Relaxed surfaces of Lu2Ni2GaGe3 (Immm)

Miller indices refer to the conventional cell with roughly a = 4.1 Å, b = 15.6 Å, c = 8.3 Å. A slab's termination, or an adsorbate's site, needn't be the most stable one. Unless it was free, the lattice is the bulk crystal's, which may come from another functional.

A (010) slab with GaGe7Ni2 beyond the crystal's formula (4 Ga, 16 Ge, 6 Lu and 8 Ni atoms), relaxed in r2SCAN:
34
Lattice="4.113 0 0 0 8.5327 0 0 0 30.5236" pbc="T T F"
Ge 2.057 2.421 8.109
Ge 2.057 6.112 8.109
Ge 0 4.266 8.525
Ga 0 0 8.693
Ni 0 2.207 9.841
Ni 0 6.326 9.841
Ge 2.057 1.316 10.581
Ge 2.057 7.217 10.581
Lu 2.057 4.266 10.771
Lu 0 0 12.108
Ge 0 2.949 12.345
Ge 0 5.584 12.345
Ni 2.057 2.09 12.931
Ni 2.057 6.443 12.931
Ga 2.057 4.266 14.023
Ge 2.057 0 14.05
Lu 0 1.916 15.262
Lu 0 6.617 15.262
Ge 2.057 0 16.473
Ga 2.057 4.266 16.501
Ni 2.057 2.09 17.592
Ni 2.057 6.443 17.592
Ge 0 2.949 18.179
Ge 0 5.584 18.179
Lu 0 0 18.416
Lu 2.057 4.266 19.753
Ge 2.057 1.316 19.942
Ge 2.057 7.217 19.942
Ni 0 2.207 20.683
Ni 0 6.326 20.683
Ga 0 0 21.83
Ge 0 4.266 21.999
Ge 2.057 2.421 22.414
Ge 2.057 6.112 22.414

A (010) slab with Ge8Lu2 beyond the crystal's formula (2 Ga, 14 Ge, 6 Lu and 4 Ni atoms), relaxed in r2SCAN:
26
Lattice="4.113 0 0 0 8.5327 0 0 0 25.9168" pbc="T T F"
Ge 0 2.315 7.126
Ge 0 6.217 7.126
Ge 2.057 1.34 8.236
Ge 2.057 7.193 8.236
Lu 2.057 4.266 8.432
Lu 0 0 9.767
Ge 0 2.944 10.022
Ge 0 5.589 10.022
Ni 2.057 2.085 10.601
Ni 2.057 6.447 10.601
Ge 2.057 0 11.743
Ga 2.057 4.266 11.712
Lu 0 1.915 12.958
Lu 0 6.618 12.958
Ge 2.057 0 14.174
Ga 2.057 4.266 14.205
Ni 2.057 2.085 15.316
Ni 2.057 6.447 15.316
Ge 0 2.944 15.895
Ge 0 5.589 15.895
Lu 0 0 16.15
Lu 2.057 4.266 17.485
Ge 2.057 1.34 17.681
Ge 2.057 7.193 17.681
Ge 0 2.315 18.791
Ge 0 6.217 18.791

A (010) slab (8 Ga, 24 Ge, 16 Lu and 16 Ni atoms), relaxed in r2SCAN:
64
Lattice="8.226 0 0 0 8.5327 0 0 0 30.5236" pbc="T T F"
Lu 2.057 2.366 7.98
Lu 2.057 6.166 7.98
Ge 0.136 4.266 8.65
Ge 3.977 4.266 8.65
Ga 0.273 0 8.847
Ga 3.84 0 8.847
Ni 0.01 2.211 9.904
Ni 4.103 2.211 9.904
Ni 0.01 6.322 9.904
Ni 4.103 6.322 9.904
Ge 6.17 1.313 10.399
Ge 6.17 7.22 10.399
Ge 2.057 1.336 10.647
Lu 6.17 4.266 10.567
Ge 2.057 7.197 10.647
Lu 2.057 4.266 10.87
Lu 4.158 0 12.074
Lu 8.182 0 12.074
Ge 4.148 2.952 12.34
Ge 8.191 2.952 12.34
Ge 4.148 5.581 12.34
Ge 8.191 5.581 12.34
Ni 2.057 2.094 12.953
Ni 6.17 2.073 12.954
Ni 2.057 6.439 12.953
Ni 6.17 6.46 12.954
Ge 2.057 0 14.048
Ga 2.057 4.266 14.031
Ga 6.17 4.266 13.986
Ge 6.17 0 14.055
Lu 0.033 1.935 15.262
Lu 4.08 1.935 15.262
Lu 0.033 6.598 15.262
Lu 4.08 6.598 15.262
Ge 2.057 0 16.475
Ge 6.17 0 16.469
Ga 2.057 4.266 16.492
Ga 6.17 4.266 16.538
Ni 2.057 2.094 17.571
Ni 6.17 2.073 17.569
Ni 2.057 6.439 17.571
Ni 6.17 6.46 17.569
Ge 4.148 2.952 18.183
Ge 8.191 2.952 18.183
Ge 4.148 5.581 18.183
Ge 8.191 5.581 18.183
Lu 4.158 0 18.45
Lu 8.182 0 18.45
Lu 2.057 4.266 19.654
Ge 2.057 1.336 19.876
Ge 2.057 7.197 19.876
Lu 6.17 4.266 19.957
Ge 6.17 1.313 20.125
Ge 6.17 7.22 20.125
Ni 0.01 2.211 20.62
Ni 4.103 2.211 20.62
Ni 0.01 6.322 20.62
Ni 4.103 6.322 20.62
Ga 0.273 0 21.676
Ga 3.84 0 21.676
Ge 0.136 4.266 21.874
Ge 3.977 4.266 21.874
Lu 2.057 2.366 22.543
Lu 2.057 6.166 22.543

A (010) slab with Lu2 beyond the crystal's formula (4 Ga, 12 Ge, 10 Lu and 8 Ni atoms), relaxed in r2SCAN:
34
Lattice="4.113 0 0 0 8.5327 0 0 0 30.5236" pbc="T T F"
Lu 2.057 2.269 7.959
Lu 2.057 6.264 7.959
Ga 0 0 8.528
Ge 0 4.266 8.465
Ni 0 2.178 9.843
Ni 0 6.355 9.843
Ge 2.057 1.34 10.606
Ge 2.057 7.192 10.606
Lu 2.057 4.266 10.711
Lu 0 0 12.059
Ge 0 2.941 12.319
Ge 0 5.592 12.319
Ni 2.057 2.093 12.965
Ni 2.057 6.44 12.965
Ga 2.057 4.266 14.015
Ge 2.057 0 14.053
Lu 0 1.951 15.262
Lu 0 6.582 15.262
Ge 2.057 0 16.471
Ga 2.057 4.266 16.508
Ni 2.057 2.093 17.559
Ni 2.057 6.44 17.559
Ge 0 2.941 18.204
Ge 0 5.592 18.204
Lu 0 0 18.465
Lu 2.057 4.266 19.812
Ge 2.057 1.34 19.917
Ge 2.057 7.192 19.917
Ni 0 2.178 20.681
Ni 0 6.355 20.681
Ga 0 0 21.995
Ge 0 4.266 22.059
Lu 2.057 2.269 22.564
Lu 2.057 6.264 22.564

A (010) slab with Ga2Ge6Lu4 beyond the crystal's formula (6 Ga, 18 Ge, 12 Lu and 8 Ni atoms), relaxed in r2SCAN:
44
Lattice="4.113 0 0 0 17.0655 0 0 0 28.7015" pbc="T T F"
Ga 2.057 2.787 8.982
Ge 2.057 0.021 9.297
Ge 0 4.212 9.279
Ge 2.057 8.707 9.272
Lu 0 6.845 10.451
Lu 0 10.415 10.618
Lu 0 15.277 10.715
Lu 0 1.706 10.78
Ga 2.057 4.206 11.521
Ga 2.057 12.82 11.541
Ge 2.057 8.575 11.722
Ge 2.057 17.039 11.798
Ni 2.057 6.401 12.675
Ni 2.057 10.648 12.844
Ni 2.057 2.088 12.866
Ni 2.057 14.947 12.85
Ge 0 2.933 13.447
Ge 0 5.628 13.354
Ge 0 11.492 13.415
Ge 0 14.107 13.458
Lu 0 8.533 13.725
Lu 0 17.026 13.819
Lu 2.057 4.306 14.883
Lu 2.057 12.799 14.977
Ge 2.057 7.225 15.244
Ge 2.057 1.334 15.254
Ge 2.057 9.84 15.286
Ge 2.057 15.704 15.348
Ni 0 2.178 15.835
Ni 0 6.385 15.851
Ni 0 10.684 15.858
Ni 0 14.931 16.026
Ge 0 4.293 16.903
Ge 0 12.757 16.98
Ga 0 0.06 17.18
Ga 0 8.512 17.161
Lu 2.057 2.56 17.922
Lu 2.057 6.055 17.987
Lu 2.057 10.917 18.083
Lu 2.057 14.487 18.251
Ge 2.057 0.054 19.422
Ge 0 4.245 19.404
Ge 0 12.625 19.43
Ga 0 1.479 19.72

A (010) slab with Ge2Lu4 beyond the crystal's formula (8 Ga, 26 Ge, 20 Lu and 16 Ni atoms), relaxed in r2SCAN:
70
Lattice="8.226 0 0 0 8.5327 0 0 0 32.9529" pbc="T T F"
Ge 0 4.266 7.648
Lu 1.913 2.436 9.05
Lu 6.313 2.436 9.05
Lu 1.913 6.097 9.05
Lu 6.313 6.097 9.05
Ge 4.113 4.266 9.718
Ga 4.113 0 9.784
Ga 0 0 9.86
Ge 0 4.266 10.148
Ni 4.113 2.179 11.003
Ni 4.113 6.354 11.003
Ni 0 2.159 11.19
Ni 0 6.374 11.19
Ge 2.086 1.313 11.749
Ge 6.14 1.313 11.749
Ge 2.086 7.219 11.749
Ge 6.14 7.219 11.749
Lu 2.137 4.266 12.012
Lu 6.089 4.266 12.012
Lu 0 0 13.278
Lu 4.113 0 13.266
Ge 4.113 2.909 13.545
Ge 4.113 5.624 13.545
Ge 0 2.958 13.593
Ge 0 5.575 13.593
Ni 2.06 2.086 14.167
Ni 6.166 2.086 14.167
Ni 2.06 6.447 14.167
Ni 6.166 6.447 14.167
Ga 2.089 4.266 15.237
Ga 6.137 4.266 15.237
Ge 2.056 0 15.263
Ge 6.17 0 15.263
Lu 0 1.931 16.483
Lu 4.113 1.931 16.47
Lu 0 6.602 16.483
Lu 4.113 6.602 16.47
Ge 2.057 0 17.69
Ge 6.169 0 17.69
Ga 2.024 4.266 17.716
Ga 6.202 4.266 17.716
Ni 2.053 2.086 18.786
Ni 6.173 2.086 18.786
Ni 2.053 6.447 18.786
Ni 6.173 6.447 18.786
Ge 0 2.909 19.408
Ge 4.113 2.958 19.36
Ge 0 5.624 19.408
Ge 4.113 5.575 19.36
Lu 0 0 19.687
Lu 4.113 0 19.675
Lu 1.976 4.266 20.941
Lu 6.25 4.266 20.941
Ge 2.027 1.313 21.204
Ge 6.199 1.313 21.204
Ge 2.027 7.219 21.204
Ge 6.199 7.219 21.204
Ni 4.113 2.159 21.763
Ni 4.113 6.374 21.763
Ni 0 2.179 21.95
Ni 0 6.354 21.95
Ge 4.113 4.266 22.805
Ga 4.113 0 23.093
Ga 0 0 23.169
Ge 0 4.266 23.235
Lu 2.2 2.436 23.903
Lu 6.026 2.436 23.903
Lu 2.2 6.097 23.903
Lu 6.026 6.097 23.903
Ge 4.113 4.266 25.305

A (010) slab with Ga5Ge3Ni2 beyond the crystal's formula (8 Ga, 12 Ge, 6 Lu and 8 Ni atoms), relaxed in r2SCAN:
34
Lattice="4.113 0 0 0 8.5327 0 0 0 30.5236" pbc="T T F"
Ga 2.057 2.456 7.83
Ga 2.057 6.077 7.83
Ge 0 4.266 8.636
Ga 0 0 8.81
Ni 0 2.211 9.891
Ni 0 6.322 9.891
Ge 2.057 1.347 10.549
Ge 2.057 7.186 10.549
Lu 2.057 4.266 10.774
Lu 0 0 12.085
Ge 0 2.941 12.319
Ge 0 5.592 12.319
Ni 2.057 2.091 12.945
Ni 2.057 6.442 12.945
Ge 2.057 0 14.046
Ga 2.057 4.266 14.014
Lu 0 1.92 15.262
Lu 0 6.613 15.262
Ge 2.057 0 16.477
Ga 2.057 4.266 16.509
Ni 2.057 2.091 17.579
Ni 2.057 6.442 17.579
Ge 0 2.941 18.205
Ge 0 5.592 18.205
Lu 0 0 18.439
Lu 2.057 4.266 19.75
Ge 2.057 1.347 19.974
Ge 2.057 7.186 19.974
Ni 0 2.211 20.632
Ni 0 6.322 20.632
Ga 0 0 21.713
Ge 0 4.266 21.887
Ga 2.057 2.456 22.693
Ga 2.057 6.077 22.693

A (010) slab with Ga2Ge2Lu2 beyond the crystal's formula (4 Ga, 8 Ge, 6 Lu and 4 Ni atoms), relaxed in r2SCAN:
22
Lattice="4.113 0 0 0 8.5327 0 0 0 28.0439" pbc="T T F"
Ga 0 5.943 8.611
Ge 2.057 7.256 9.213
Lu 2.057 4.223 9.718
Lu 0 8.422 10.781
Ge 0 2.737 11.01
Ge 0 5.411 11.433
Ni 2.057 6.417 11.631
Ni 2.057 2.054 11.771
Ga 2.057 4.214 12.794
Ge 2.057 8.475 12.771
Lu 0 1.857 13.929
Lu 0 6.675 14.115
Ge 2.057 0.058 15.273
Ga 2.057 4.319 15.25
Ni 2.057 6.479 16.273
Ni 2.057 2.116 16.413
Ge 0 3.122 16.611
Ge 0 5.795 17.034
Lu 0 0.111 17.263
Lu 2.057 4.31 18.326
Ge 2.057 1.277 18.831
Ga 0 2.59 19.432

A (010) slab with Ga4 beyond the crystal's formula (12 Ga, 24 Ge, 16 Lu and 16 Ni atoms), relaxed in r2SCAN:
68
Lattice="8.226 0 0 0 8.5327 0 0 0 30.5236" pbc="T T F"
Ga 6.17 2.425 7.807
Ga 6.17 6.108 7.807
Lu 2.057 2.357 7.973
Lu 2.057 6.176 7.973
Ge 0.022 4.266 8.585
Ge 4.091 4.266 8.585
Ga 0.264 0 8.768
Ga 3.849 0 8.768
Ni 4.119 2.2 9.882
Ni 8.22 2.2 9.882
Ni 4.119 6.332 9.882
Ni 8.22 6.332 9.882
Ge 6.17 1.315 10.497
Ge 6.17 7.217 10.497
Ge 2.057 1.339 10.623
Ge 2.057 7.194 10.623
Lu 6.17 4.266 10.701
Lu 2.057 4.266 10.812
Lu 4.137 0 12.077
Lu 8.203 0 12.077
Ge 4.137 2.946 12.343
Ge 8.203 2.946 12.343
Ge 4.137 5.586 12.343
Ge 8.203 5.586 12.343
Ni 2.057 2.092 12.938
Ni 2.057 6.441 12.938
Ni 6.17 2.079 12.963
Ni 6.17 6.453 12.963
Ga 2.057 4.266 14.026
Ga 6.17 4.266 13.997
Ge 2.057 0 14.05
Ge 6.17 0 14.055
Lu 0.036 1.93 15.262
Lu 4.077 1.93 15.262
Lu 0.036 6.603 15.262
Lu 4.077 6.603 15.262
Ge 2.057 0 16.473
Ge 6.17 0 16.469
Ga 2.057 4.266 16.497
Ga 6.17 4.266 16.526
Ni 2.057 2.092 17.585
Ni 6.17 2.079 17.56
Ni 2.057 6.441 17.585
Ni 6.17 6.453 17.56
Ge 4.137 2.946 18.18
Ge 8.203 2.946 18.18
Ge 4.137 5.586 18.18
Ge 8.203 5.586 18.18
Lu 4.137 0 18.446
Lu 8.203 0 18.446
Lu 2.057 4.266 19.712
Lu 6.17 4.266 19.823
Ge 2.057 1.339 19.901
Ge 2.057 7.194 19.901
Ge 6.17 1.315 20.027
Ge 6.17 7.217 20.027
Ni 4.119 2.2 20.641
Ni 8.22 2.2 20.641
Ni 4.119 6.332 20.641
Ni 8.22 6.332 20.641
Ga 0.264 0 21.755
Ga 3.849 0 21.755
Ge 0.022 4.266 21.939
Ge 4.091 4.266 21.939
Lu 2.057 2.357 22.551
Lu 2.057 6.176 22.551
Ga 6.17 2.425 22.716
Ga 6.17 6.108 22.716
